Relaxed structures: P42/mnm RuO2(110) on P42/mnm MgF2(110)

1 cell of RuO2(110) on 1 of MgF2(110), with [001] along [001]; the film is strained by +2.6% and −2.7% in the plane and +0.5% along its normal. The learned potential PET-MAD placed the film on the substrate, for up to three pairs of terminations. DFT then relaxed up to 6 Å on each side of the interface, with the rest of the substrate held and the rest of the film rigid, and the same atoms of each slab alone.

The interface (24 F, 12 Mg, 16 O and 8 Ru atoms), relaxed in r2SCAN+rVV10:
60
Lattice="3.0267 0 0 0 6.4861 0 0 0 44.8" pbc="T T F"
F 3.024 0.006 6.579
Mg 1.512 0.001 7.729
F 1.515 2.018 7.777
F 1.515 4.469 7.766
Mg 0.002 3.244 7.984
F 3.025 6.482 9.135
F 0 3.248 9.892
Mg 0 0 11.108
F 1.514 1.288 11.141
F 1.514 5.201 11.146
Mg 1.513 3.245 11.189
F 0 3.243 12.439
F 0 0 13.123
Mg 1.513 0 14.402
F 1.513 1.963 14.402
Mg 0 3.243 14.402
F 1.513 4.523 14.402
F 0 0 15.682
F 0 3.243 16.366
Mg 0 0 17.645
F 1.513 1.28 17.645
Mg 1.513 3.243 17.645
F 1.513 5.206 17.645
F 0 3.243 18.925
F 0 0 19.609
Mg 1.513 0 20.905
F 1.513 1.964 20.897
Mg 0 3.243 20.893
F 1.513 4.522 20.897
F 0 0 22.189
F 0 3.244 22.865
F 1.514 1.289 24.143
Mg 1.514 3.244 24.134
F 1.514 5.198 24.143
Mg 0 0 24.177
F 0 3.244 25.435
O 0 0.001 26.201
Ru 1.514 0.002 27.41
O 1.514 1.971 27.46
Ru 0.001 3.245 27.539
O 1.514 4.519 27.459
O 0 0.002 28.697
O 0.001 3.245 29.402
Ru 0 0.001 30.614
O 1.513 1.281 30.635
O 1.513 5.208 30.634
Ru 1.514 3.244 30.651
O 0.001 3.246 31.89
O 0.001 0 32.57
Ru 1.514 0.001 33.812
O 1.517 1.973 33.83
Ru 0.003 3.246 33.849
O 1.517 4.516 33.83
O 0 0.003 35.056
O 0.001 3.242 35.795
Ru 0.001 0.003 36.918
O 1.515 1.253 37.08
Ru 1.51 3.244 37.104
O 1.514 5.238 37.078
O 3.021 3.247 38.22

The strained slab of P42/mnm RuO2(110) alone (16 O and 8 Ru atoms), relaxed in r2SCAN+rVV10:
24
Lattice="3.0267 0 0 0 6.4861 0 0 0 25.6" pbc="T T F"
O 0.002 0.002 6.815
Ru 1.516 0.002 7.923
O 1.515 1.993 7.982
O 1.515 4.497 7.98
Ru 0.002 3.245 8.136
O 0.002 0.005 9.262
O 0.002 3.244 9.984
Ru 0.003 0.001 11.178
O 1.516 1.28 11.201
Ru 1.515 3.244 11.229
O 1.516 5.208 11.203
O 0.002 3.246 12.46
O 0.002 0.001 13.14
Ru 1.515 0.001 14.382
O 1.518 1.973 14.4
Ru 0.004 3.246 14.419
O 1.518 4.516 14.4
O 0.001 0.003 15.626
O 0.002 3.242 16.365
Ru 0.003 0.003 17.488
O 1.515 5.238 17.648
O 1.516 1.253 17.651
Ru 1.511 3.245 17.674
O 3.022 3.247 18.79
